Relaxed crystal structures

NaS2 (I-42d), relaxed in r2SCAN:
{"group": "I-42d", "cell": {"a": 9.622, "c": 11.714}, "sites": [["Na", "8c", 0, 0, 0.1747], ["Na", "8d", 0.2708, 0.25, 0.125], ["S", "16e", 0.0325, 0.2531, 0.2968], ["S", "16e", 0.1171, 0.6468, 0.6483]]}

S4N4 (I-42m), relaxed in r2SCAN:
{"group": "I-42m", "cell": {"a": 7.471, "c": 5.818}, "sites": [["N", "8f", 0.2448, 0, 0], ["S", "8i", 0.1281, 0.1281, 0.1673]]}
